Relaxed structures from a DFT study of these cases:
- a single Co adatom on bare monoclinic HfO2(-111)
- a 2-atom Co cluster on bare monoclinic HfO2(-111)
- a 3-atom Co cluster on bare monoclinic HfO2(-111)
- a 4-atom Co cluster on bare monoclinic HfO2(-111)
- a 5-atom Co cluster on bare monoclinic HfO2(-111)
- a 6-atom Co cluster on bare monoclinic HfO2(-111)

They can include metastable forms and reference structures, such as a clean host or a free molecule. Learned potentials proposed many of the starting structures, and made any amorphous part.

A slab (Co3Hf36O72, net moment 5 μB), relaxed in rev-vdW-DF2 with the first 36 atoms held:
111
Lattice="11.8704 0 0 -4.9449 11.0328 0 0 0 27.3" pbc="T T F"
O 7.924 3.174 2
O 2.319 6.852 2
O -3.286 10.529 2
O 10.59 0.416 2.448
O 4.985 4.093 2.448
O -0.62 7.771 2.448
O 4.385 0.5 2.553
O -1.22 4.177 2.553
O 5.045 7.855 2.553
O 8.164 0.628 2.949
Hf 9.442 2.306 2.904
O 2.559 4.306 2.949
Hf 3.837 5.984 2.904
O -3.046 7.983 2.949
Hf -1.768 9.662 2.904
O 1.771 1.988 3.136
O 8.036 5.665 3.136
O 2.431 9.343 3.136
Hf 3.79 2.556 3.16
Hf -1.815 6.234 3.16
Hf 4.451 9.911 3.16
Hf 6.25 0.095 3.445
Hf 0.579 0.316 3.425
Hf 0.645 3.772 3.445
Hf 6.844 3.994 3.425
Hf 6.91 7.45 3.445
Hf 1.239 7.671 3.425
O 5.826 2.098 3.943
O 0.221 5.776 3.943
O 6.486 9.454 3.943
O -0.571 2.208 4.154
O 5.695 5.886 4.154
O 0.09 9.564 4.154
O 8.513 3.06 4.492
O 2.908 6.738 4.492
O -2.697 10.416 4.492
O 3.729 2.899 5.138
O -1.87 6.566 5.141
O 4.388 10.253 5.152
O 6.641 0.169 5.514
O 1.03 3.863 5.509
O 7.302 7.537 5.508
O 0.892 7.619 5.749
O 0.221 0.263 5.753
O 6.487 3.941 5.75
Hf -0.119 5.697 6.044
Hf 6.137 9.384 6.046
Hf 5.489 2.019 6.056
O 4.21 0.425 6.214
O -1.392 4.103 6.242
O 4.871 7.779 6.199
Hf -0.286 2.248 6.319
Hf 5.979 5.918 6.29
Hf 0.38 9.598 6.296
Hf 8.525 3.496 6.518
Hf 2.933 7.213 6.52
Hf -2.683 10.898 6.52
O 9.644 1.656 6.59
O 4.045 5.346 6.609
O -1.573 9.029 6.582
Hf -2.833 7.446 6.747
Hf 8.362 0.082 6.799
Hf 2.765 3.744 6.762
O 1.744 1.843 7.074
O 8.045 5.497 7.059
O 2.423 9.188 7.098
O 7.213 1.915 7.297
O 1.614 5.595 7.313
O -4.001 9.273 7.312
O 4.476 2.858 7.661
O -1.07 6.58 7.665
O 5.178 10.212 7.698
O 6.047 6.438 8.313
O 0.375 10.039 8.326
O -0.307 2.674 8.364
O -2.393 10.915 8.648
O 8.837 3.551 8.677
O 3.271 7.221 8.654
O -3.172 7.358 8.845
O 8.045 0.017 8.909
O 2.404 3.667 8.878
Hf 7.778 5.437 9.281
Hf 1.353 1.776 9.423
Hf 2.013 5.679 9.372
Hf 2.074 9.157 9.409
Hf -3.598 9.347 9.376
Hf 7.571 2.019 9.49
O 6.39 3.83 9.518
Hf -1.109 6.948 9.638
O 0.216 0.069 9.736
Hf 4.391 3.191 9.652
O 0.915 7.475 9.694
Hf 5.137 10.503 9.687
O 5.634 1.466 9.797
O 0.108 5.166 9.9
Hf 5.076 7.083 9.915
Hf -0.553 10.827 9.919
Hf -1.203 3.535 9.993
O 6.386 8.746 9.952
O 3.856 5.26 10.3
O -2.295 5.448 10.339
O -1.744 8.952 10.289
O 9.551 1.449 10.406
O 3.222 1.653 10.409
O 3.934 8.978 10.398
O 0.991 9.98 10.835
O 0.333 2.63 10.868
O 6.585 6.061 10.862
Co 6.916 4.18 11.503
Co 8.686 2.442 11.745
Co 7.833 3.668 13.333

A slab (Co4Hf36O72, net moment 8 μB), relaxed in r2SCAN+rVV10 with the first 36 atoms held:
112
Lattice="11.8704 0 0 -4.9449 11.0328 0 0 0 27.3" pbc="T T F"
O 7.924 3.174 2
O 2.319 6.852 2
O -3.286 10.529 2
O 10.59 0.416 2.448
O 4.985 4.093 2.448
O -0.62 7.771 2.448
O 4.385 0.5 2.553
O -1.22 4.177 2.553
O 5.045 7.855 2.553
O 8.164 0.628 2.949
Hf 9.442 2.306 2.904
O 2.559 4.306 2.949
Hf 3.837 5.984 2.904
O -3.046 7.983 2.949
Hf -1.768 9.662 2.904
O 1.771 1.988 3.136
O 8.036 5.665 3.136
O 2.431 9.343 3.136
Hf 3.79 2.556 3.16
Hf -1.815 6.234 3.16
Hf 4.451 9.911 3.16
Hf 6.25 0.095 3.445
Hf 0.579 0.316 3.425
Hf 0.645 3.772 3.445
Hf 6.844 3.994 3.425
Hf 6.91 7.45 3.445
Hf 1.239 7.671 3.425
O 5.826 2.098 3.943
O 0.221 5.776 3.943
O 6.486 9.454 3.943
O -0.571 2.208 4.154
O 5.695 5.886 4.154
O 0.09 9.564 4.154
O 8.513 3.06 4.492
O 2.908 6.738 4.492
O -2.697 10.416 4.492
O 3.73 2.884 5.132
O -1.874 6.568 5.121
O 4.391 10.225 5.134
O 6.635 0.172 5.498
O 1.028 3.834 5.501
O 7.29 7.542 5.497
O 0.236 0.266 5.729
O 6.491 3.937 5.734
O 0.884 7.628 5.726
Hf 5.485 2.022 6.025
Hf -0.109 5.705 6.04
Hf 6.143 9.375 6.035
O 4.216 0.427 6.211
O -1.375 4.099 6.247
O 4.887 7.782 6.248
Hf -0.288 2.229 6.279
Hf 5.983 5.916 6.299
Hf 0.374 9.589 6.28
O 9.626 1.666 6.534
Hf 8.536 3.534 6.483
Hf 2.932 7.202 6.513
Hf -2.67 10.894 6.496
O 4.043 5.345 6.569
O -1.575 9.041 6.577
Hf 8.371 0.074 6.733
Hf 2.767 3.774 6.744
Hf -2.842 7.437 6.727
O 8.04 5.514 7.027
O 1.764 1.837 7.081
O 2.421 9.18 7.059
O 1.635 5.616 7.231
O 7.216 1.913 7.276
O -3.997 9.283 7.289
O 4.529 2.877 7.632
O -1.118 6.601 7.596
O 5.201 10.285 7.643
O -0.318 2.528 8.325
O 5.981 6.274 8.32
O 0.404 10.055 8.305
O 8.815 3.542 8.598
O -2.415 10.924 8.635
O 3.256 7.278 8.691
O 2.44 3.671 8.826
O -3.201 7.345 8.828
O 3.089 11.024 8.817
Hf 1.437 1.782 9.341
Hf 7.601 1.974 9.327
Hf 7.644 5.424 9.332
Hf -3.625 9.355 9.341
Hf 2.021 5.68 9.397
Hf 2.089 9.125 9.357
O -0.007 5.085 9.483
O 0.778 7.486 9.521
Hf 4.494 3.148 9.6
Hf -1.208 6.863 9.581
Hf 5.154 10.644 9.61
O 6.51 3.727 9.693
O 0.253 0.138 9.8
O 5.709 1.395 9.841
Hf -1.262 3.478 9.81
O 6.308 8.836 9.789
Hf -0.549 10.77 9.886
Hf 5.1 7.128 9.991
O 9.474 1.612 10.239
O 4.064 5.122 10.208
O -1.774 8.947 10.227
O 3.268 1.644 10.34
O -2.35 5.308 10.318
O 3.909 9.275 10.476
O 0.406 2.824 10.83
O 6.684 6.292 10.794
O 0.936 9.844 10.821
Co 0.919 4.623 11.538
Co 1.297 7.107 11.483
Co 3.105 5.779 11.803
Co 3.444 8.073 11.955

A slab (Co4Hf36O72, net moment 8 μB), relaxed in r2SCAN+rVV10 with the first 36 atoms held:
112
Lattice="11.8704 0 0 -4.9449 11.0328 0 0 0 27.3" pbc="T T F"
O 7.924 3.174 2
O 2.319 6.852 2
O -3.286 10.529 2
O 10.59 0.416 2.448
O 4.985 4.093 2.448
O -0.62 7.771 2.448
O 4.385 0.5 2.553
O -1.22 4.177 2.553
O 5.045 7.855 2.553
O 8.164 0.628 2.949
Hf 9.442 2.306 2.904
O 2.559 4.306 2.949
Hf 3.837 5.984 2.904
O -3.046 7.983 2.949
Hf -1.768 9.662 2.904
O 1.771 1.988 3.136
O 8.036 5.665 3.136
O 2.431 9.343 3.136
Hf 3.79 2.556 3.16
Hf -1.815 6.234 3.16
Hf 4.451 9.911 3.16
Hf 6.25 0.095 3.445
Hf 0.579 0.316 3.425
Hf 0.645 3.772 3.445
Hf 6.844 3.994 3.425
Hf 6.91 7.45 3.445
Hf 1.239 7.671 3.425
O 5.826 2.098 3.943
O 0.221 5.776 3.943
O 6.486 9.454 3.943
O -0.571 2.208 4.154
O 5.695 5.886 4.154
O 0.09 9.564 4.154
O 8.513 3.06 4.492
O 2.908 6.738 4.492
O -2.697 10.416 4.492
O 3.732 2.867 5.133
O -1.877 6.563 5.132
O 4.389 10.241 5.124
O 6.633 0.185 5.498
O 1.029 3.849 5.497
O 7.292 7.514 5.504
O 0.223 0.271 5.724
O 6.503 3.943 5.728
O 0.885 7.617 5.732
Hf 5.487 2.018 6.033
Hf -0.124 5.7 6.025
Hf 6.153 9.384 6.047
O 4.229 0.427 6.245
O -1.388 4.104 6.21
Hf -0.287 2.232 6.279
Hf 5.977 5.906 6.277
O 4.89 7.776 6.256
Hf 0.378 9.596 6.298
Hf 8.542 3.537 6.494
O 4.017 5.344 6.527
Hf 2.927 7.212 6.483
Hf -2.672 10.878 6.508
O 9.635 1.685 6.575
O -1.561 9.021 6.561
Hf 8.373 0.077 6.737
Hf 2.766 3.753 6.729
Hf -2.84 7.454 6.748
O 2.427 9.192 7.039
O 1.761 1.824 7.056
O 8.031 5.515 7.082
O -3.967 9.297 7.237
O 7.217 1.926 7.291
O 1.606 5.591 7.274
O 4.545 2.933 7.637
O -1.082 6.555 7.634
O 5.147 10.276 7.603
O -0.258 2.699 8.305
O 5.937 6.175 8.323
O 0.365 9.959 8.325
O 8.802 3.569 8.633
O 3.202 7.212 8.594
O -2.342 10.945 8.675
O 2.428 3.671 8.81
O -3.174 7.357 8.833
O 3.069 11.021 8.843
Hf 1.428 1.761 9.341
Hf 7.596 1.999 9.343
Hf 7.704 5.453 9.333
Hf 1.988 5.647 9.325
Hf 2.031 9.105 9.339
Hf -3.599 9.376 9.407
O 0.124 0.122 9.513
O 6.26 8.735 9.454
Hf 4.503 3.295 9.602
Hf -1.118 6.827 9.602
Hf 5.066 10.531 9.607
O 0.898 7.408 9.684
O 5.657 1.479 9.781
O 6.526 3.809 9.803
O 0.1 5.075 9.845
Hf 4.987 7.141 9.796
Hf -1.203 3.411 9.89
Hf -0.508 10.828 9.978
O 9.444 1.597 10.236
O 3.864 5.289 10.239
O -1.568 8.785 10.241
O -2.339 5.322 10.341
O 3.909 8.968 10.314
O 3.272 1.918 10.45
O 0.299 2.498 10.819
O 6.661 6.476 10.827
O 1.058 9.972 10.798
Co 7.057 8.271 11.521
Co -4.528 10.669 11.612
Co 2.546 0.702 11.756
Co -2.552 9.47 11.788

A slab (Co4Hf36O72, net moment 6 μB), relaxed in r2SCAN+rVV10 with the first 36 atoms held:
112
Lattice="11.8704 0 0 -4.9449 11.0328 0 0 0 27.3" pbc="T T F"
O 7.924 3.174 2
O 2.319 6.852 2
O -3.286 10.529 2
O 10.59 0.416 2.448
O 4.985 4.093 2.448
O -0.62 7.771 2.448
O 4.385 0.5 2.553
O -1.22 4.177 2.553
O 5.045 7.855 2.553
O 8.164 0.628 2.949
Hf 9.442 2.306 2.904
O 2.559 4.306 2.949
Hf 3.837 5.984 2.904
O -3.046 7.983 2.949
Hf -1.768 9.662 2.904
O 1.771 1.988 3.136
O 8.036 5.665 3.136
O 2.431 9.343 3.136
Hf 3.79 2.556 3.16
Hf -1.815 6.234 3.16
Hf 4.451 9.911 3.16
Hf 6.25 0.095 3.445
Hf 0.579 0.316 3.425
Hf 0.645 3.772 3.445
Hf 6.844 3.994 3.425
Hf 6.91 7.45 3.445
Hf 1.239 7.671 3.425
O 5.826 2.098 3.943
O 0.221 5.776 3.943
O 6.486 9.454 3.943
O -0.571 2.208 4.154
O 5.695 5.886 4.154
O 0.09 9.564 4.154
O 8.513 3.06 4.492
O 2.908 6.738 4.492
O -2.697 10.416 4.492
O 3.742 2.89 5.132
O -1.87 6.571 5.136
O 4.387 10.256 5.12
O 6.637 0.19 5.499
O 1.036 3.858 5.496
O 7.292 7.502 5.499
O 0.221 0.276 5.726
O 6.508 3.951 5.73
O 0.886 7.619 5.737
Hf 5.493 2.023 6.031
Hf -0.121 5.703 6.033
Hf 6.142 9.383 6.041
O 4.223 0.434 6.21
O -1.392 4.108 6.175
O 4.88 7.776 6.226
Hf -0.287 2.241 6.275
Hf 5.979 5.914 6.281
Hf 0.379 9.606 6.294
Hf 8.548 3.547 6.499
O 4.022 5.354 6.545
Hf 2.924 7.222 6.492
Hf -2.674 10.873 6.484
O 9.651 1.687 6.606
O -1.551 9.019 6.573
Hf 8.375 0.077 6.743
Hf 2.774 3.769 6.727
Hf -2.835 7.447 6.748
O 1.779 1.831 7.03
O 8.031 5.52 7.099
O 2.408 9.201 7.05
O -3.97 9.275 7.195
O 7.227 1.941 7.288
O 1.605 5.592 7.286
O 4.548 2.927 7.639
O 5.111 10.224 7.602
O -1.077 6.537 7.664
O -0.199 2.812 8.281
O 5.954 6.255 8.322
O 0.373 10.056 8.318
O 8.859 3.579 8.636
O 3.198 7.224 8.601
O -2.332 10.928 8.614
O 2.445 3.681 8.824
O -3.146 7.389 8.842
O 8.023 0.011 8.853
O 0.115 0.157 9.237
Hf 1.506 1.742 9.246
Hf 7.621 2.025 9.338
Hf 1.99 5.659 9.338
Hf 7.702 5.492 9.357
Hf 2.017 9.151 9.365
Hf -3.623 9.406 9.353
O 6.263 8.775 9.532
Hf 4.505 3.263 9.603
Hf -1.121 6.858 9.636
Hf 5.077 10.559 9.614
O 0.883 7.435 9.663
O 5.712 1.506 9.816
O 6.538 3.841 9.763
Hf 4.972 7.151 9.819
Hf -1.172 3.396 9.878
Hf -0.546 10.881 9.933
O 0.127 5.077 9.95
O 9.464 1.616 10.234
O 3.867 5.3 10.245
O 3.318 1.761 10.29
O -2.329 5.34 10.339
O -1.586 8.879 10.294
O 3.894 8.991 10.318
O 0.288 2.272 10.798
O 6.664 6.519 10.83
O 1.007 10.005 10.802
Co 0.47 0.21 11.285
Co 7.021 8.38 11.468
Co -2.725 9.55 11.688
Co -4.363 9.89 13.167

A slab (Co4Hf36O72, net moment 6 μB), relaxed in r2SCAN+rVV10 with the first 36 atoms held:
112
Lattice="11.8704 0 0 -4.9449 11.0328 0 0 0 27.3" pbc="T T F"
O 7.924 3.174 2
O 2.319 6.852 2
O -3.286 10.529 2
O 10.59 0.416 2.448
O 4.985 4.093 2.448
O -0.62 7.771 2.448
O 4.385 0.5 2.553
O -1.22 4.177 2.553
O 5.045 7.855 2.553
O 8.164 0.628 2.949
Hf 9.442 2.306 2.904
O 2.559 4.306 2.949
Hf 3.837 5.984 2.904
O -3.046 7.983 2.949
Hf -1.768 9.662 2.904
O 1.771 1.988 3.136
O 8.036 5.665 3.136
O 2.431 9.343 3.136
Hf 3.79 2.556 3.16
Hf -1.815 6.234 3.16
Hf 4.451 9.911 3.16
Hf 6.25 0.095 3.445
Hf 0.579 0.316 3.425
Hf 0.645 3.772 3.445
Hf 6.844 3.994 3.425
Hf 6.91 7.45 3.445
Hf 1.239 7.671 3.425
O 5.826 2.098 3.943
O 0.221 5.776 3.943
O 6.486 9.454 3.943
O -0.571 2.208 4.154
O 5.695 5.886 4.154
O 0.09 9.564 4.154
O 8.513 3.06 4.492
O 2.908 6.738 4.492
O -2.697 10.416 4.492
O 3.743 2.893 5.129
O -1.868 6.581 5.136
O 4.39 10.261 5.125
O 6.641 0.186 5.499
O 1.034 3.859 5.496
O 7.292 7.507 5.499
O 0.22 0.275 5.728
O 6.505 3.949 5.733
O 0.888 7.622 5.734
Hf 5.491 2.017 6.03
Hf -0.129 5.71 6.035
Hf 6.146 9.383 6.052
O 4.221 0.432 6.206
O -1.395 4.111 6.169
O 4.875 7.78 6.211
Hf -0.287 2.241 6.27
Hf 5.979 5.919 6.273
Hf 0.382 9.607 6.287
Hf 8.547 3.541 6.487
Hf 2.926 7.225 6.492
Hf -2.679 10.863 6.493
O 9.652 1.685 6.606
O 4.026 5.354 6.551
O -1.546 9.022 6.573
Hf 2.774 3.772 6.72
Hf 8.386 0.069 6.752
Hf -2.838 7.465 6.755
O 1.779 1.828 7.026
O 8.038 5.519 7.079
O 2.409 9.199 7.058
O -3.974 9.275 7.209
O 7.23 1.931 7.285
O 1.607 5.597 7.282
O 4.536 2.91 7.635
O 5.12 10.216 7.628
O -1.079 6.549 7.669
O -0.199 2.82 8.269
O 5.978 6.303 8.302
O 0.379 10.075 8.312
O 8.858 3.59 8.622
O 3.215 7.221 8.605
O -2.347 10.924 8.621
O 2.439 3.681 8.814
O -3.14 7.398 8.846
O 8.033 0.01 8.866
Hf 1.512 1.747 9.22
O 0.112 0.171 9.284
Hf 7.615 2.018 9.331
Hf 7.725 5.455 9.292
Hf 1.987 5.662 9.33
Hf 2.032 9.155 9.371
Hf -3.642 9.408 9.433
Hf 4.502 3.257 9.597
Hf -1.13 6.898 9.644
O 0.883 7.45 9.639
O 6.268 8.769 9.61
O 6.526 3.825 9.672
Hf 5.083 10.566 9.657
O 5.716 1.502 9.841
Hf 4.977 7.142 9.82
Hf -1.18 3.439 9.854
O 0.121 5.107 9.942
Hf -0.545 10.863 9.915
O 9.469 1.645 10.227
O 3.862 5.285 10.233
O 3.313 1.748 10.283
O -2.326 5.348 10.321
O -1.599 8.924 10.342
O 3.888 8.988 10.33
O 0.32 2.384 10.789
O 6.626 6.321 10.807
O 1.006 9.998 10.8
Co 0.393 0.509 11.36
Co 7.167 7.969 11.501
Co -2.913 9.597 11.726
Co 6.873 9.802 12.687

A slab (Co4Hf36O72, net moment 6 μB), relaxed in PBEsol with the first 36 atoms held:
112
Lattice="11.8704 0 0 -4.9449 11.0328 0 0 0 27.3" pbc="T T F"
O 7.924 3.174 2
O 2.319 6.852 2
O -3.286 10.529 2
O 10.59 0.416 2.448
O 4.985 4.093 2.448
O -0.62 7.771 2.448
O 4.385 0.5 2.553
O -1.22 4.177 2.553
O 5.045 7.855 2.553
O 8.164 0.628 2.949
Hf 9.442 2.306 2.904
O 2.559 4.306 2.949
Hf 3.837 5.984 2.904
O -3.046 7.983 2.949
Hf -1.768 9.662 2.904
O 1.771 1.988 3.136
O 8.036 5.665 3.136
O 2.431 9.343 3.136
Hf 3.79 2.556 3.16
Hf -1.815 6.234 3.16
Hf 4.451 9.911 3.16
Hf 6.25 0.095 3.445
Hf 0.579 0.316 3.425
Hf 0.645 3.772 3.445
Hf 6.844 3.994 3.425
Hf 6.91 7.45 3.445
Hf 1.239 7.671 3.425
O 5.826 2.098 3.943
O 0.221 5.776 3.943
O 6.486 9.454 3.943
O -0.571 2.208 4.154
O 5.695 5.886 4.154
O 0.09 9.564 4.154
O 8.513 3.06 4.492
O 2.908 6.738 4.492
O -2.697 10.416 4.492
O 3.732 2.881 5.129
O -1.878 6.569 5.123
O 4.393 10.23 5.137
O 6.635 0.175 5.496
O 1.024 3.835 5.499
O 7.292 7.542 5.497
O 0.237 0.266 5.728
O 6.495 3.934 5.732
O 0.881 7.63 5.719
Hf 5.486 2.014 6.019
Hf -0.12 5.704 6.034
Hf 6.141 9.372 6.032
O 4.21 0.426 6.203
O -1.382 4.096 6.237
O 4.886 7.781 6.226
Hf -0.285 2.235 6.279
Hf 5.986 5.918 6.289
Hf 0.375 9.594 6.277
O 9.631 1.664 6.545
Hf 8.533 3.527 6.486
Hf 2.928 7.211 6.5
Hf -2.676 10.894 6.495
O 4.048 5.348 6.567
O -1.577 9.044 6.584
Hf 8.375 0.069 6.745
Hf 2.772 3.777 6.737
Hf -2.838 7.438 6.739
O 8.03 5.511 7.037
O 1.755 1.842 7.085
O 2.412 9.188 7.052
O 1.636 5.617 7.204
O 7.22 1.899 7.281
O -3.998 9.283 7.289
O 4.531 2.875 7.621
O -1.13 6.582 7.603
O 5.194 10.266 7.655
O -0.313 2.561 8.327
O 5.981 6.296 8.314
O 0.398 10.074 8.296
O 8.813 3.541 8.6
O 3.274 7.285 8.646
O -2.431 10.94 8.634
O 2.452 3.679 8.815
O -3.211 7.353 8.839
O 3.096 11.008 8.84
Hf 1.432 1.798 9.337
Hf 7.607 1.972 9.327
Hf 7.646 5.42 9.325
Hf 2.038 5.701 9.347
Hf -3.628 9.373 9.337
Hf 2.075 9.121 9.358
O 0.004 5.091 9.499
O 0.758 7.492 9.479
Hf 4.498 3.145 9.59
Hf -1.225 6.876 9.602
Hf 5.141 10.621 9.631
O 6.513 3.727 9.674
O 0.232 0.154 9.794
O 5.712 1.405 9.85
Hf -1.267 3.476 9.825
O 6.306 8.842 9.81
Hf -0.552 10.778 9.878
Hf 5.108 7.125 9.964
O 9.482 1.611 10.237
O 4.094 5.115 10.227
O -1.786 8.966 10.217
O 3.268 1.651 10.327
O -2.355 5.3 10.314
O 3.901 9.239 10.54
O 0.422 2.877 10.836
O 6.669 6.281 10.791
O 0.929 9.861 10.81
Co 0.899 4.743 11.405
Co 1.138 6.987 11.399
Co 3.029 5.72 11.716
Co 3.163 7.932 11.654

A slab (Co4Hf36O72, net moment 6 μB), relaxed in rev-vdW-DF2 with the first 36 atoms held:
112
Lattice="11.8704 0 0 -4.9449 11.0328 0 0 0 27.3" pbc="T T F"
O 7.924 3.174 2
O 2.319 6.852 2
O -3.286 10.529 2
O 10.59 0.416 2.448
O 4.985 4.093 2.448
O -0.62 7.771 2.448
O 4.385 0.5 2.553
O -1.22 4.177 2.553
O 5.045 7.855 2.553
O 8.164 0.628 2.949
Hf 9.442 2.306 2.904
O 2.559 4.306 2.949
Hf 3.837 5.984 2.904
O -3.046 7.983 2.949
Hf -1.768 9.662 2.904
O 1.771 1.988 3.136
O 8.036 5.665 3.136
O 2.431 9.343 3.136
Hf 3.79 2.556 3.16
Hf -1.815 6.234 3.16
Hf 4.451 9.911 3.16
Hf 6.25 0.095 3.445
Hf 0.579 0.316 3.425
Hf 0.645 3.772 3.445
Hf 6.844 3.994 3.425
Hf 6.91 7.45 3.445
Hf 1.239 7.671 3.425
O 5.826 2.098 3.943
O 0.221 5.776 3.943
O 6.486 9.454 3.943
O -0.571 2.208 4.154
O 5.695 5.886 4.154
O 0.09 9.564 4.154
O 8.513 3.06 4.492
O 2.908 6.738 4.492
O -2.697 10.416 4.492
O 3.729 2.884 5.145
O -1.881 6.569 5.137
O 4.388 10.229 5.151
O 6.64 0.175 5.511
O 1.029 3.837 5.513
O 7.295 7.543 5.511
O 0.233 0.263 5.747
O 0.88 7.627 5.74
O 6.49 3.931 5.752
Hf 5.486 2.017 6.04
Hf -0.118 5.706 6.057
Hf 6.141 9.375 6.053
O 4.21 0.425 6.228
Hf -0.286 2.233 6.304
O -1.382 4.095 6.266
Hf 5.986 5.918 6.314
O 4.883 7.78 6.256
Hf 0.374 9.593 6.302
Hf 8.53 3.521 6.507
Hf 2.923 7.2 6.525
Hf -2.679 10.888 6.515
O 9.627 1.658 6.561
O 4.044 5.342 6.586
O -1.579 9.039 6.601
Hf 8.373 0.06 6.773
Hf 2.767 3.767 6.769
Hf -2.841 7.429 6.766
O 1.756 1.838 7.111
O 8.03 5.507 7.065
O 2.413 9.181 7.085
O 7.212 1.893 7.32
O 1.627 5.61 7.256
O -4.004 9.277 7.326
O -1.124 6.581 7.641
O 4.533 2.867 7.666
O 5.202 10.267 7.695
O 0.388 10.055 8.344
O -0.325 2.533 8.371
O 5.972 6.283 8.357
O 8.817 3.534 8.635
O 3.265 7.277 8.7
O -2.426 10.934 8.67
O 2.445 3.668 8.865
O -3.212 7.343 8.882
O 3.094 10.999 8.884
Hf 1.429 1.787 9.394
Hf 7.603 1.965 9.38
Hf 7.642 5.418 9.383
Hf 2.025 5.685 9.421
Hf 2.074 9.112 9.41
Hf -3.63 9.364 9.389
O -0.007 5.076 9.542
Hf 4.493 3.137 9.647
O 0.758 7.482 9.555
O 6.51 3.723 9.741
Hf -1.226 6.864 9.656
Hf 5.139 10.615 9.688
O 6.302 8.829 9.848
O 0.234 0.143 9.868
O 5.707 1.392 9.897
Hf -1.273 3.466 9.884
Hf -0.558 10.766 9.944
Hf 5.097 7.122 10.018
O 9.469 1.603 10.314
O 4.081 5.113 10.287
O -1.794 8.957 10.294
O 3.26 1.641 10.406
O -2.364 5.291 10.392
O 3.901 9.22 10.6
O 0.417 2.852 10.902
O 6.667 6.281 10.857
O 0.939 9.857 10.879
Co 0.927 4.699 11.535
Co 1.121 6.962 11.52
Co 3.035 5.684 11.833
Co 3.165 7.921 11.762

A slab (Co4Hf36O72, net moment 6 μB), relaxed in PBEsol with the first 36 atoms held:
112
Lattice="11.8704 0 0 -4.9449 11.0328 0 0 0 27.3" pbc="T T F"
O 7.924 3.174 2
O 2.319 6.852 2
O -3.286 10.529 2
O 10.59 0.416 2.448
O 4.985 4.093 2.448
O -0.62 7.771 2.448
O 4.385 0.5 2.553
O -1.22 4.177 2.553
O 5.045 7.855 2.553
O 8.164 0.628 2.949
Hf 9.442 2.306 2.904
O 2.559 4.306 2.949
Hf 3.837 5.984 2.904
O -3.046 7.983 2.949
Hf -1.768 9.662 2.904
O 1.771 1.988 3.136
O 8.036 5.665 3.136
O 2.431 9.343 3.136
Hf 3.79 2.556 3.16
Hf -1.815 6.234 3.16
Hf 4.451 9.911 3.16
Hf 6.25 0.095 3.445
Hf 0.579 0.316 3.425
Hf 0.645 3.772 3.445
Hf 6.844 3.994 3.425
Hf 6.91 7.45 3.445
Hf 1.239 7.671 3.425
O 5.826 2.098 3.943
O 0.221 5.776 3.943
O 6.486 9.454 3.943
O -0.571 2.208 4.154
O 5.695 5.886 4.154
O 0.09 9.564 4.154
O 8.513 3.06 4.492
O 2.908 6.738 4.492
O -2.697 10.416 4.492
O 3.741 2.888 5.133
O -1.87 6.567 5.135
O 4.384 10.257 5.118
O 6.634 0.19 5.495
O 1.034 3.857 5.495
O 7.289 7.501 5.497
O 0.223 0.276 5.719
O 6.509 3.95 5.726
O 0.888 7.615 5.732
Hf 5.489 2.018 6.024
Hf -0.124 5.695 6.027
Hf 6.134 9.38 6.035
O 4.222 0.431 6.206
O -1.395 4.106 6.173
O 4.875 7.772 6.227
Hf -0.284 2.24 6.275
Hf 5.982 5.915 6.278
Hf 0.383 9.604 6.281
Hf 8.541 3.549 6.5
O 4.021 5.352 6.549
Hf 2.92 7.215 6.491
Hf -2.678 10.873 6.485
O 9.649 1.692 6.606
O -1.546 9.019 6.578
Hf 8.376 0.083 6.747
Hf 2.773 3.765 6.735
Hf -2.831 7.445 6.748
O 1.777 1.828 7.033
O 2.404 9.198 7.05
O 8.021 5.526 7.103
O -3.967 9.27 7.179
O 7.226 1.94 7.283
O 1.605 5.582 7.286
O 4.547 2.925 7.638
O 5.104 10.23 7.59
O -1.076 6.535 7.659
O -0.198 2.818 8.278
O 5.938 6.244 8.321
O 0.386 10.07 8.306
O 8.852 3.586 8.63
O 3.179 7.227 8.601
O -2.32 10.917 8.619
O 2.443 3.673 8.834
O -3.136 7.391 8.84
O 8.018 0.011 8.855
O 0.113 0.149 9.178
Hf 1.495 1.73 9.258
Hf 7.623 2.039 9.33
Hf 1.984 5.657 9.334
Hf 2.031 9.139 9.35
Hf -3.634 9.406 9.322
Hf 7.684 5.515 9.372
O 6.239 8.775 9.464
Hf 4.496 3.256 9.602
Hf -1.124 6.847 9.635
Hf 5.072 10.566 9.612
O 0.876 7.433 9.657
O 5.714 1.51 9.818
O 6.53 3.849 9.774
Hf 4.964 7.138 9.82
Hf -1.185 3.392 9.868
Hf -0.516 10.885 9.904
O 0.122 5.076 9.96
O 9.445 1.63 10.225
O 3.86 5.296 10.239
O 3.32 1.744 10.298
O -2.334 5.337 10.333
O -1.575 8.872 10.338
O 3.902 8.981 10.322
O 0.241 2.233 10.791
O 6.663 6.595 10.813
O 1.012 9.994 10.787
Co 0.407 0.163 11.191
Co 6.907 8.668 11.343
Co -2.739 9.452 11.678
Co -4.31 9.991 13.016
